Relaxed structures from a DFT study of these cases:
- an O vacancy with added H near the interface of amorphous HfO2 on amorphous In3GaZn2O8
- an O vacancy near the interface of amorphous HfO2 on amorphous In3GaZn2O8

They can include metastable forms and reference structures, such as a clean host or a free molecule. Learned potentials proposed many of the starting structures, and made any amorphous part.

A periodic cell (Ga10Hf40In30O160Zn20), relaxed in r2SCAN:
260
Lattice="11 0 0 0 11 0 0 0 26.6804" pbc="T T T"
O 4.27 5.726 0.297
In 1.712 9.292 0.301
O 5.078 10.968 0.463
Ga 0.821 4.092 0.736
O 3.469 8.266 0.696
O 10.457 5.37 0.828
In 9.624 1.815 0.975
Zn 5.055 1.848 1.068
O 0.403 7.77 1.115
O 6.965 5.276 1.398
Zn 6.886 7.382 1.4
O 8.837 7.338 1.535
O 7.385 9.661 1.464
In 9.615 9.367 1.819
O 0.528 2.623 1.868
O 0.7 10.209 1.92
O 1.908 5.039 1.997
In 4.839 9.513 1.987
In 3.659 6.476 2.113
In 1.798 0.98 2.193
In 8.858 5.263 2.304
Zn 7.237 0.357 2.424
O 3.542 2.168 2.386
Ga 0.74 6.473 2.421
O 9.233 0.377 2.481
O 6.37 2.212 2.532
Zn 5.939 4.084 2.496
O 9.095 3.193 2.729
O 5.383 7.594 2.725
O 3.129 10.413 2.968
Zn 3.016 3.782 3.346
O 2.136 7.335 3.294
O 4.584 5.003 3.466
O 10.507 5.861 3.64
O 5.782 10.652 3.587
Zn 4.32 0.911 3.784
In 1.568 9.232 3.8
O 10.284 9.047 3.898
Zn 7.752 2.424 3.968
In 10.941 3.464 3.973
O 0.693 1.313 4.206
O 7.868 5.601 4.206
In 9.977 0.101 4.543
In 5.764 6.563 4.66
In 9.243 7.352 4.705
O 8.018 0.665 4.938
O 1.841 3.837 4.873
O 7.273 8.06 4.907
O 3.532 1.408 5.421
In 6.659 9.91 5.391
O 7.029 3.076 5.662
O 9.754 3.664 5.659
O 3.87 6.873 5.746
Ga 8.053 4.649 5.843
O 1.893 9.156 5.862
In 1.557 1.446 6.182
In 2.611 5.236 6.247
O 6.293 5.466 6.359
O 4.755 9.714 6.405
O 10.76 0.121 6.527
O 9.88 8.006 6.575
Ga 3.424 8.419 6.616
Ga 4.25 0.453 6.822
Zn 5.474 3.568 6.846
In 7.641 1.435 6.944
Zn 0.319 9.226 6.978
O 7.509 10.363 7.257
O 5.575 1.555 7.428
O 8.78 5.372 7.435
O 0.974 5.571 7.441
O 3.793 4.153 7.525
In 10.517 4.024 7.683
O 2.73 0.457 7.84
Ga 9.111 7.114 7.942
O 0.841 2.358 7.958
O 9.055 2.327 8.125
Zn 6.454 6.034 8.157
O 2.991 8.105 8.445
In 10.343 0.606 8.569
O 6.366 4.055 8.799
O 7.519 7.59 8.783
O 0.541 9.758 8.893
Zn 1.343 6.641 8.994
In 7.055 9.714 9.152
O 10.356 7.03 9.304
Zn 5.403 1.273 9.405
Zn 2.135 2.076 9.377
In 2.65 10.013 9.392
In 4.377 4.43 9.552
O 4.893 10.357 9.687
O 7.259 1.127 9.772
In 8.012 3.326 9.794
O 10.024 4.26 9.825
O 5.328 6.398 9.786
O 9.098 10.023 9.79
O 4.02 2.433 9.935
O 2.689 5.604 10.166
Ga 10.533 8.778 10.275
O 10.446 1.218 10.537
In 3.681 7.427 10.487
O 1.306 7.841 10.728
O 2.321 0.5 10.767
Ga 9.778 5.91 10.822
In 6.977 7.065 11.049
O 1.674 2.987 11.189
O 7.986 5.254 11.224
O 6.636 9.112 11.207
In 8.553 0.558 11.293
O 9.149 7.652 11.386
In 10.631 3.051 11.614
Ga 5.102 10.089 11.64
O 3.487 9.068 11.715
Zn 0.758 0.366 11.838
O 8.514 2.682 11.805
In 3.571 1.917 11.962
In 2.101 4.831 12.051
O 10.882 9.649 12.08
O 4.083 4.042 12.156
O 10.92 5.24 12.175
O 5.432 0.884 12.34
O 5.404 6.717 12.582
In 1.425 8.279 12.772
Zn 8.087 4.216 12.935
In 9.195 8.82 13.121
O 8.134 10.762 13.148
O 10.844 1.492 13.174
Ga 5.031 5.077 13.294
O 2.267 6.408 13.498
O 2.664 0.932 13.611
O 5.222 9.804 13.666
O 1.308 3.848 13.915
O 6.445 4.047 13.882
O 10.722 7.509 13.934
Zn 5.856 7.982 13.982
Hf 6.355 0.397 14.243
O 7.74 7.912 14.193
Hf 0.144 5.588 14.348
Zn 3.377 10.234 14.283
O 9.335 4.587 14.365
Zn 9.724 0.748 14.679
Hf 1.234 2.011 14.658
O 2.21 8.692 14.742
O 4.345 5.207 15.079
O 5.227 1.968 15.327
Hf 3.092 6.87 15.413
O 0.373 10.888 15.392
O 8.025 0.506 15.51
Zn 8.486 6.802 15.478
O 10.536 2.471 15.669
O 4.858 7.875 15.673
Hf 5.894 3.939 15.824
O 1.551 5.679 16.014
O 7.127 5.505 16.149
O 5.718 10.624 16.087
O 2.565 2.407 16.242
O 10.084 5.967 16.232
O 3.015 10.631 16.234
O 7.557 2.855 16.413
Hf 9.318 3.905 16.367
Hf 1.259 9.654 16.607
Hf 4.233 1.014 16.822
O 7.584 7.833 17.082
Hf 5.763 8.878 17.16
O 2.432 7.758 17.326
Hf 7.814 1.029 17.415
O 10.715 8.281 17.393
O 0.012 4.139 17.71
Hf 0.594 6.416 17.704
O 9.387 10.658 17.745
Hf 1.859 3.352 17.869
O 5.557 4.338 17.975
O 9.473 2.07 18.092
O 8.543 4.72 18.149
Hf 6.988 6.004 18.109
O 5.85 1.19 18.233
O 5.252 7.299 18.415
Hf 8.956 8.772 18.395
O 1.301 10.635 18.422
O 4.414 9.858 18.457
O 7.142 9.954 18.507
O 3.517 2.133 18.572
O 2.128 5.133 18.773
O 1.026 2.051 19.114
Hf 10.529 0.54 19.186
Hf 3.514 8.106 19.344
O 7.467 2.767 19.356
Hf 5.34 2.885 19.422
Hf 9.796 3.659 19.45
O 10.576 5.922 19.517
O 8.172 7.138 19.481
O 1.442 7.697 19.758
Hf 2.52 0.725 20.011
O 9.989 9.439 20.02
Hf 5.844 10.562 20.008
O 4.556 1.064 20.627
O 9.823 1.884 20.644
O 3.582 6.539 20.63
O 6.955 2.367 20.677
O 8.497 4.571 20.716
Hf 1.429 5.752 20.66
O 2.713 9.733 20.682
O 5.042 8.959 20.876
O 0.687 0.197 20.974
O 0.327 3.985 20.997
O 4.554 3.775 21.066
Hf 9.218 6.386 21.116
Hf 0.694 9.088 21.193
O 7.297 10.63 21.317
O 2.333 2.006 21.625
O 0.05 6.979 21.895
Hf 0.307 2.136 22.06
O 8.047 7.66 22.119
Hf 7.533 3.693 22.258
Hf 4.345 5.564 22.252
O 6.369 5.349 22.401
O 2.2 5.614 22.516
Hf 4.167 2.171 22.621
Hf 3.885 9.154 22.588
Hf 8.228 9.585 22.642
O 1.961 8.566 22.793
O 10.247 9.427 22.778
O 4.198 0.068 23.048
O 8.781 5.324 23.081
O 6.215 2.387 23.18
O 8.989 2.623 23.251
O 4.785 7.398 23.251
O 4.013 4.05 23.564
O 0.613 0.686 23.701
O 0.494 3.259 23.772
Hf 1.311 6.887 23.817
Hf 7.21 6.695 23.852
O 7.241 8.75 24.218
O 8.653 10.97 24.19
O 3.242 1.866 24.514
Hf 9.805 4.18 24.543
Hf 7.552 1.685 24.674
Hf 10.515 10.25 24.699
O 3.764 9.216 24.802
O 6.139 0.23 24.881
O 10.896 5.921 24.866
O 5.712 5.796 24.987
O 2.794 6.301 24.975
Hf 4.122 0.133 25.239
O 0.581 8.5 25.231
Hf 1.196 1.865 25.279
O 7.984 3.582 25.326
O 8.366 6.381 25.47
Hf 3.847 4.296 25.565
Hf 4.44 7.391 25.618
O 10.569 3.083 26.144
Hf 7.249 9.917 26.097
O 10.851 0.549 26.193
O 2.136 3.535 26.242
O 9.263 9.179 26.189
O 5.272 3.121 26.312
Zn 6.725 4.666 26.288
Hf 10.013 7.135 26.348
O 2.383 0.306 26.411
O 6.066 8.252 26.482
O 7.949 0.999 26.582
